Relaxed structures: Au(111) on LaScO3(100) (orthorhombic perovskite structure)

The metal film is strained to fit the substrate, and the learned potential PET-MAD placed it. DFT then relaxed the substrate's upper half and the film's two nearest planes, with the rest of the film rigid.

The strained film alone (76 Au atoms), relaxed in r2SCAN+rVV10:
76
Lattice="-8.0714 5.6646 0 -8.0714 -11.3291 0 0 0 31.0826" pbc="T T F"
Au -8.259 -9.109 18.132
Au -10.807 -8.196 18.118
Au -13.373 -7.361 18.122
Au -6.142 -7.033 18.127
Au -8.684 -6.117 18.12
Au -11.241 -5.242 18.121
Au -4.022 -4.964 18.133
Au -13.809 -4.407 18.128
Au -6.563 -4.035 18.125
Au -9.115 -3.153 18.118
Au -11.675 -2.288 18.13
Au -4.424 -1.923 18.126
Au -6.984 -1.065 18.117
Au -9.546 -0.198 18.123
Au -2.299 0.156 18.124
Au -4.857 1.026 18.118
Au -7.424 1.888 18.118
Au -9.976 2.779 18.13
Au -7.856 4.851 18.13
Au -8.756 -10.717 20.519
Au -6.636 -8.634 20.518
Au -9.179 -7.726 20.521
Au -11.733 -6.844 20.519
Au -14.285 -5.964 20.52
Au -7.058 -5.642 20.52
Au -9.609 -4.751 20.521
Au -12.164 -3.876 20.524
Au -4.932 -3.554 20.512
Au -7.483 -2.663 20.519
Au -10.038 -1.784 20.524
Au -2.808 -1.469 20.518
Au -12.587 -0.89 20.525
Au -5.358 -0.574 20.523
Au -7.915 0.303 20.52
Au -10.463 1.197 20.522
Au -3.23 1.518 20.52
Au -5.788 2.39 20.525
Au -8.339 3.281 20.525
Au -9.681 -9.34 22.874
Au -7.557 -7.253 22.874
Au -10.105 -6.359 22.874
Au -12.654 -5.465 22.874
Au -5.432 -5.166 22.874
Au -15.203 -4.57 22.874
Au -7.981 -4.272 22.874
Au -10.53 -3.377 22.874
Au -3.308 -3.079 22.874
Au -13.079 -2.483 22.874
Au -5.857 -2.185 22.874
Au -8.406 -1.291 22.874
Au -1.184 -0.992 22.874
Au -10.955 -0.396 22.874
Au -3.733 -0.098 22.874
Au -6.282 0.796 22.874
Au -8.831 1.691 22.874
Au -4.158 2.883 22.874
Au -6.707 3.778 22.874
Au -8.123 -8.943 25.241
Au -10.672 -8.048 25.241
Au -13.221 -7.154 25.241
Au -5.999 -6.856 25.241
Au -8.548 -5.961 25.241
Au -11.097 -5.067 25.241
Au -3.875 -4.769 25.241
Au -13.645 -4.173 25.241
Au -6.424 -3.874 25.241
Au -8.973 -2.98 25.241
Au -11.521 -2.086 25.241
Au -4.3 -1.787 25.241
Au -6.849 -0.893 25.241
Au -9.397 0.001 25.241
Au -2.176 0.299 25.241
Au -4.725 1.194 25.241
Au -7.273 2.088 25.241
Au -9.822 2.983 25.241
Au -7.698 5.07 25.241

The substrate's slab alone (24 La, 72 O and 24 Sc atoms), relaxed in r2SCAN+rVV10:
120
Lattice="-8.0714 5.6646 0 -8.0714 -11.3291 0 0 0 31.0826" pbc="T T F"
O -7.952 -10.438 5.5
O -12.227 -4.773 5.501
O -7.952 -4.773 5.5
O -4.155 -4.773 5.501
O -7.952 0.891 5.5
O -4.155 0.891 5.501
O -6.054 -7.992 6.114
O -6.054 -2.327 6.114
O -6.054 3.338 6.114
La -10.09 -5.555 6.211
La -10.09 0.109 6.211
La -2.018 0.109 6.211
Sc -7.97 -8.661 6.434
Sc -12.209 -2.997 6.433
Sc -7.97 -2.997 6.434
Sc -4.138 -2.997 6.433
Sc -7.97 2.668 6.434
Sc -4.138 2.668 6.433
O -10.089 -8.872 6.499
La -14.126 -5.694 6.536
La -6.055 -5.694 6.536
O -10.089 -3.208 6.499
La -6.055 -0.03 6.536
O -10.089 2.457 6.499
O -11.725 -6.863 7.526
O -8.454 -6.863 7.526
O -11.725 -1.199 7.526
O -8.454 -1.199 7.526
O -3.653 -1.199 7.526
O -8.454 4.466 7.526
O -7.659 -9.612 8.153
O -12.518 -3.946 8.154
O -7.659 -3.947 8.153
O -4.447 -3.946 8.154
O -7.659 1.717 8.153
O -4.447 1.719 8.154
La -10.09 -8.396 8.971
La -10.09 -2.731 8.971
La -2.019 -2.731 8.971
O -14.125 -6.23 9.076
O -6.054 -6.23 9.076
O -6.054 -0.566 9.076
Sc -12.13 -5.694 9.233
Sc -8.049 -5.694 9.234
Sc -4.059 -5.694 9.233
Sc -8.049 -0.029 9.234
Sc -4.059 -0.029 9.233
Sc -8.049 5.635 9.234
O -10.089 -5.135 9.326
O -10.089 0.529 9.326
O -2.018 0.529 9.326
La -14.125 -2.891 9.602
La -6.054 -2.891 9.602
La -6.054 2.773 9.602
O -11.69 -7.339 10.446
O -8.489 -7.339 10.446
O -11.69 -1.675 10.446
O -8.489 -1.675 10.446
O -3.618 -1.675 10.446
O -8.489 3.99 10.446
O -7.654 -10.172 10.974
O -12.525 -4.507 10.974
O -7.654 -4.507 10.974
O -4.453 -4.507 10.974
O -7.654 1.158 10.974
O -4.453 1.158 10.974
La -10.09 -5.723 11.819
La -10.09 -0.059 11.819
La -2.019 -0.059 11.819
O -6.054 -7.968 12.096
O -6.054 -2.303 12.096
O -6.054 3.361 12.096
Sc -8.095 -8.526 12.186
Sc -12.085 -2.862 12.186
Sc -8.095 -2.862 12.186
Sc -4.013 -2.862 12.186
Sc -8.095 2.803 12.186
Sc -4.014 2.803 12.186
O -10.09 -9.062 12.344
O -10.09 -3.398 12.344
O -10.09 2.267 12.344
La -14.125 -5.563 12.449
La -6.053 -5.563 12.449
La -6.053 0.101 12.449
O -11.697 -6.778 13.266
O -8.485 -6.78 13.267
O -11.697 -1.114 13.266
O -8.485 -1.116 13.267
O -3.626 -1.114 13.266
O -8.485 4.549 13.267
O -7.69 -9.697 13.892
O -12.49 -4.032 13.892
O -7.69 -4.032 13.892
O -4.419 -4.032 13.892
O -7.69 1.632 13.892
O -4.419 1.633 13.892
La -10.089 -8.527 14.883
O -14.126 -6.039 14.921
O -6.054 -6.039 14.921
La -10.089 -2.862 14.883
O -6.054 -0.375 14.921
La -10.089 2.802 14.883
Sc -12.006 -5.83 14.986
Sc -8.174 -5.83 14.986
Sc -12.006 -0.165 14.986
Sc -8.174 -0.165 14.986
Sc -3.935 -0.165 14.986
Sc -8.174 5.5 14.986
La -6.054 -8.388 15.206
La -6.054 -2.723 15.206
La -6.054 2.941 15.206
O -10.09 -5.16 15.306
O -10.09 0.505 15.306
O -2.018 0.505 15.306
O -11.988 -7.606 15.918
O -8.191 -7.606 15.918
O -11.988 -1.942 15.918
O -8.191 -1.942 15.918
O -3.917 -1.942 15.918
O -8.191 3.723 15.918

The strained film alone (76 Au atoms), relaxed in r2SCAN+rVV10:
76
Lattice="-8.0714 5.6646 0 -8.0714 -11.3291 0 0 0 31.0826" pbc="T T F"
Au -8.305 -9.224 18.15
Au -10.854 -8.33 18.15
Au -13.403 -7.436 18.15
Au -6.181 -7.138 18.15
Au -8.73 -6.243 18.15
Au -11.279 -5.349 18.15
Au -4.057 -5.051 18.15
Au -13.828 -4.454 18.15
Au -6.606 -4.156 18.15
Au -9.155 -3.262 18.15
Au -11.704 -2.367 18.15
Au -4.482 -2.069 18.15
Au -7.031 -1.175 18.15
Au -9.579 -0.28 18.15
Au -2.358 0.018 18.15
Au -4.907 0.912 18.15
Au -7.455 1.807 18.15
Au -10.004 2.701 18.15
Au -7.88 4.788 18.15
Au -6.707 -8.761 20.556
Au -9.256 -7.867 20.556
Au -11.805 -6.972 20.556
Au -14.354 -6.078 20.556
Au -7.132 -5.78 20.556
Au -9.681 -4.886 20.556
Au -12.23 -3.991 20.556
Au -5.008 -3.693 20.556
Au -7.557 -2.799 20.556
Au -10.106 -1.904 20.556
Au -2.884 -1.606 20.556
Au -12.654 -1.01 20.556
Au -5.433 -0.712 20.556
Au -7.982 0.183 20.556
Au -0.76 0.481 20.556
Au -10.53 1.077 20.556
Au -3.309 1.375 20.556
Au -5.857 2.27 20.556
Au -8.406 3.164 20.556
Au -9.787 -9.496 22.904
Au -7.663 -7.409 22.904
Au -10.212 -6.515 22.904
Au -12.761 -5.62 22.904
Au -5.539 -5.322 22.904
Au -15.309 -4.726 22.904
Au -8.088 -4.428 22.904
Au -10.637 -3.533 22.904
Au -3.415 -3.235 22.904
Au -13.185 -2.639 22.904
Au -5.964 -2.341 22.904
Au -8.513 -1.446 22.904
Au -1.291 -1.148 22.904
Au -11.061 -0.552 22.904
Au -3.84 -0.254 22.904
Au -6.388 0.641 22.904
Au -8.937 1.535 22.904
Au -4.264 2.728 22.904
Au -6.813 3.622 22.904
Au -8.229 -9.098 25.272
Au -10.778 -8.204 25.272
Au -13.327 -7.31 25.272
Au -6.105 -7.012 25.272
Au -8.654 -6.117 25.272
Au -11.203 -5.223 25.272
Au -3.981 -4.925 25.272
Au -13.752 -4.328 25.272
Au -6.53 -4.03 25.272
Au -9.079 -3.136 25.272
Au -11.628 -2.241 25.272
Au -4.406 -1.943 25.272
Au -6.955 -1.049 25.272
Au -9.504 -0.154 25.272
Au -2.282 0.144 25.272
Au -4.831 1.038 25.272
Au -7.38 1.933 25.272
Au -9.929 2.827 25.272
Au -7.805 4.914 25.272
